Relaxed structures: R-3m RbLaS2(10-11) on Fd-3m Si(100)

4 cells of RbLaS2(10-11) on 9 of Si(100), with [1-210] along [01-3]; the film is strained by +2.9% and −2.6% in the plane and +0.2% along its normal. The learned potential PET-MAD placed the film on the substrate, for up to three pairs of terminations. DFT then relaxed up to 6 Å on each side of the interface, with the rest of the substrate held and the rest of the film rigid, and the same atoms of each slab alone.

The interface (18 H, 20 La, 20 Rb, 40 S and 153 Si atoms), relaxed in r2SCAN+rVV10:
251
Lattice="3.8403 7.6806 0 -15.3612 3.8403 0 0 0 56" pbc="T T F"
H -5.758 1.659 6.881
H -1.917 1.659 6.881
H -13.438 5.5 6.881
H -9.598 5.5 6.881
H -5.758 5.5 6.881
H -1.917 5.5 6.881
H 1.923 5.5 6.881
H -9.598 9.34 6.881
H -5.758 9.34 6.881
H -13.447 3.691 8.03
H -9.606 3.691 8.03
H -5.766 3.69 8.03
H -1.926 3.691 8.03
H -13.447 7.531 8.03
H -9.606 7.531 8.03
H -5.766 7.531 8.03
H -1.926 7.531 8.03
H 1.915 7.531 8.03
Si -5.761 2.223 8.254
Si -1.921 2.223 8.254
Si -13.441 6.063 8.254
Si -9.601 6.063 8.254
Si -5.761 6.063 8.254
Si -1.921 6.063 8.254
Si 1.92 6.063 8.254
Si -9.601 9.904 8.254
Si -5.761 9.904 8.254
Si -3.842 1.895 9.546
Si -0.001 1.895 9.546
Si -11.522 5.736 9.546
Si -7.682 5.736 9.546
Si -3.842 5.736 9.546
Si -0.001 5.736 9.546
Si -11.522 9.576 9.546
Si -7.682 9.576 9.546
Si -3.842 9.576 9.546
Si -11.521 3.818 10.902
Si -7.68 3.818 10.902
Si -3.84 3.818 10.902
Si 0 3.818 10.902
Si -11.521 7.658 10.902
Si -7.68 7.658 10.902
Si -3.84 7.658 10.902
Si 0 7.658 10.902
Si -11.521 11.498 10.902
Si -13.441 3.842 12.258
Si -9.601 3.842 12.258
Si -5.761 3.842 12.258
Si -1.921 3.842 12.258
Si 1.92 3.842 12.258
Si -9.601 7.683 12.258
Si -5.761 7.683 12.258
Si -1.921 7.683 12.258
Si 1.92 7.683 12.258
Si -5.76 1.92 13.613
Si -1.92 1.92 13.613
Si -13.441 5.76 13.613
Si -9.601 5.76 13.613
Si -5.76 5.76 13.613
Si -1.92 5.76 13.613
Si 1.92 5.76 13.613
Si -9.601 9.601 13.613
Si -5.76 9.601 13.613
Si -7.681 1.92 14.97
Si -3.84 1.92 14.97
Si 0 1.92 14.97
Si -11.521 5.76 14.97
Si -7.681 5.76 14.97
Si -3.84 5.76 14.97
Si 0 5.76 14.97
Si -11.521 9.601 14.97
Si -7.681 9.601 14.97
Si 0 0 16.328
Si -11.521 3.84 16.328
Si -7.681 3.84 16.328
Si -3.84 3.84 16.328
Si 0 3.84 16.328
Si -11.521 7.681 16.328
Si -7.681 7.681 16.328
Si -3.84 7.681 16.328
Si 0 7.681 16.328
Si -13.441 3.84 17.686
Si -9.601 3.84 17.686
Si -5.76 3.84 17.686
Si -1.92 3.84 17.686
Si 1.92 3.84 17.686
Si -9.601 7.681 17.686
Si -5.76 7.681 17.686
Si -1.92 7.681 17.686
Si 1.92 7.681 17.686
Si -5.76 1.92 19.044
Si -1.92 1.92 19.044
Si -13.441 5.76 19.044
Si -9.601 5.76 19.044
Si -5.76 5.76 19.044
Si -1.92 5.76 19.044
Si 1.92 5.76 19.044
Si -9.601 9.601 19.044
Si -5.76 9.601 19.044
Si -7.681 1.92 20.401
Si -3.84 1.92 20.401
Si 0 1.92 20.401
Si -11.521 5.76 20.401
Si -7.681 5.76 20.401
Si -3.84 5.76 20.401
Si 0 5.76 20.401
Si -11.521 9.601 20.401
Si -7.681 9.601 20.401
Si 0 0 21.759
Si -11.521 3.84 21.759
Si -7.681 3.84 21.759
Si -3.84 3.84 21.759
Si 0 3.84 21.759
Si -11.521 7.681 21.759
Si -7.681 7.681 21.759
Si -3.84 7.681 21.759
Si 0 7.681 21.759
Si -13.441 3.84 23.117
Si -9.601 3.84 23.117
Si -5.76 3.84 23.117
Si -1.92 3.84 23.117
Si 1.92 3.84 23.117
Si -9.601 7.681 23.117
Si -5.76 7.681 23.117
Si -1.92 7.681 23.117
Si 1.92 7.681 23.117
Si -5.76 1.92 24.475
Si -1.92 1.92 24.475
Si -13.441 5.76 24.475
Si -9.601 5.76 24.475
Si -5.76 5.76 24.475
Si -1.92 5.76 24.475
Si 1.92 5.76 24.475
Si -9.601 9.601 24.475
Si -5.76 9.601 24.475
Si -3.835 1.837 25.833
Si -7.691 1.968 25.817
Si -0.009 2.005 25.831
Si -11.516 5.671 25.846
Si -3.831 5.67 25.816
Si -7.693 5.833 25.837
Si -11.52 9.581 25.802
Si 0.003 5.82 25.853
Si -7.673 9.606 25.878
Si -3.849 7.652 27.039
Si -15.325 3.868 27.064
Si -11.566 7.617 27.11
Si -3.739 3.712 27.177
Si -7.702 3.929 27.168
Si -0.042 3.947 27.228
Si -11.512 3.796 27.327
Si -7.699 7.716 27.284
Si -0.008 7.676 27.33
Si -5.722 3.755 28.383
Si 1.922 3.843 28.505
Si -5.652 7.689 28.531
Si -13.538 3.859 28.563
Si -2.098 7.602 28.552
Si -9.73 7.69 28.569
Si 2.085 7.765 28.553
Si -9.528 3.903 28.721
Si -1.906 3.865 28.713
Si -5.166 5.647 29.64
Si -6.303 1.94 29.736
Si 2.598 5.769 29.708
Si -4.837 9.584 29.79
Si -0.912 1.953 29.873
Si -13.792 5.811 29.884
Si -10.375 9.631 29.853
Si -2.647 5.739 30.021
Si -10.018 5.832 30.018
Rb -0.019 7.976 31.099
Rb -7.797 8.263 31.171
S -6.505 5.369 31.421
S 1.903 5.735 31.78
S -1.216 1.756 31.988
S -5.07 9.244 31.956
La -14.223 3.99 32.534
La -11.695 7.589 32.455
La -4.153 6.336 32.736
La -6.358 2.67 32.78
S -11.78 5.059 33.631
S -3.901 3.672 33.681
S -1.901 7.692 33.714
S -9.622 9.058 33.692
Rb -0.65 4.331 33.837
Rb -8.541 5.958 34.432
Rb 1.163 7.978 34.532
Rb -6.631 9.899 34.651
S -12.985 8.468 35.141
S 0.341 0.834 35.262
S -5.393 6.77 35.32
S -7.374 2.981 35.424
La -12.604 5.884 36.285
La -10.661 9.707 36.312
La -4.826 4.061 36.357
La -2.942 7.905 36.377
S -4.311 1.312 37.308
S -11.991 3.232 37.308
S -2.391 5.152 37.308
S -10.071 7.072 37.308
Rb -1.234 1.969 38.169
Rb -8.914 3.889 38.169
Rb 0.686 5.809 38.169
Rb -6.994 7.729 38.169
S -5.833 4.541 39.027
S -13.514 6.461 39.027
S -3.913 8.382 39.027
S -11.594 10.302 39.027
La -5.293 1.817 40.008
La -12.973 3.737 40.008
La -3.373 5.657 40.008
La -11.053 7.577 40.008
S -2.829 2.934 40.987
S -10.509 4.854 40.987
S -0.909 6.774 40.987
S -8.589 8.694 40.987
Rb 0.248 3.591 41.847
Rb -7.432 5.511 41.847
Rb 2.168 7.431 41.847
Rb -5.512 9.351 41.847
S -6.271 2.323 42.705
S -13.952 4.243 42.705
S -4.351 6.163 42.705
S -12.032 8.083 42.705
La -3.811 3.439 43.686
La -11.491 5.359 43.686
La -1.891 7.279 43.686
La -9.571 9.199 43.686
S -1.267 4.543 44.595
S -8.951 6.486 44.591
S 0.65 8.406 44.591
S -7.028 10.303 44.595
Rb -0.081 1.403 45.569
Rb -7.77 3.223 45.598
Rb 1.83 5.143 45.598
Rb -5.842 7.163 45.569
S -4.696 3.991 46.436
S -12.357 5.805 46.377
S -2.756 7.725 46.377
S -10.457 9.752 46.436
La -4.082 1.183 47.2
La -11.636 3.063 47.244
La -2.035 4.984 47.244
La -9.842 6.944 47.2
S -9.402 4.399 48.231
S 0.198 6.319 48.231
S -1.809 2.397 48.251
S -7.57 8.157 48.251
Rb -6.473 5.263 49.147
Rb 3.128 7.183 49.147

The strained slab of R-3m RbLaS2(10-11) alone (20 La, 20 Rb and 40 S atoms), relaxed in r2SCAN+rVV10:
80
Lattice="3.8403 7.6806 0 -15.3612 3.8403 0 0 0 32" pbc="T T F"
Rb -2.227 2.148 6.835
Rb -7.988 7.912 6.835
S -6.896 5.026 7.746
S 2.704 6.944 7.747
S 0.703 3.014 7.764
S -5.059 8.776 7.765
La -6.658 2.432 8.767
La -14.209 4.311 8.804
La -4.608 6.232 8.803
La -12.417 8.191 8.768
S -3.988 3.417 9.553
S -11.698 5.463 9.642
S -2.098 7.384 9.641
S -9.749 9.176 9.553
Rb -0.922 4.233 10.387
Rb -8.612 6.036 10.434
Rb 0.989 7.957 10.434
Rb -6.684 9.988 10.391
S 0.261 0.926 11.422
S -7.428 2.888 11.419
S 2.173 4.807 11.419
S -5.499 6.687 11.422
La -4.882 3.968 12.329
La -12.584 5.909 12.336
La -2.983 7.83 12.336
La -10.643 9.728 12.329
S -4.347 1.29 13.304
S -12.027 3.21 13.304
S -2.427 5.13 13.304
S -10.107 7.05 13.304
Rb -1.27 1.946 14.164
Rb -8.95 3.867 14.164
Rb 0.65 5.787 14.164
Rb -7.03 7.707 14.164
S -5.869 4.519 15.023
S -13.55 6.439 15.023
S -3.949 8.359 15.023
S -11.63 10.279 15.023
La -5.329 1.794 16.003
La -13.009 3.714 16.003
La -3.409 5.634 16.003
La -11.089 7.555 16.003
S -2.865 2.912 16.982
S -10.545 4.832 16.982
S -0.945 6.752 16.982
S -8.625 8.672 16.982
Rb 0.212 3.568 17.843
Rb -7.468 5.489 17.843
Rb 2.132 7.409 17.843
Rb -5.548 9.329 17.843
S -6.307 2.3 18.701
S -13.988 4.221 18.701
S -4.387 6.141 18.701
S -12.068 8.061 18.701
La -3.847 3.416 19.682
La -11.527 5.336 19.682
La -1.927 7.256 19.682
La -9.607 9.177 19.682
S -1.303 4.52 20.59
S -8.987 6.463 20.587
S 0.614 8.383 20.587
S -7.064 10.28 20.59
Rb -0.117 1.38 21.564
Rb -7.806 3.201 21.594
Rb 1.794 5.121 21.594
Rb -5.878 7.141 21.564
S -4.732 3.969 22.431
S -12.393 5.782 22.373
S -2.792 7.702 22.373
S -10.493 9.729 22.431
La -4.117 1.161 23.196
La -11.671 3.041 23.24
La -2.071 4.961 23.24
La -9.878 6.921 23.196
S -1.845 2.374 24.247
S -9.438 4.377 24.227
S 0.162 6.297 24.227
S -7.606 8.134 24.247
Rb -6.509 5.241 25.142
Rb 3.092 7.161 25.142
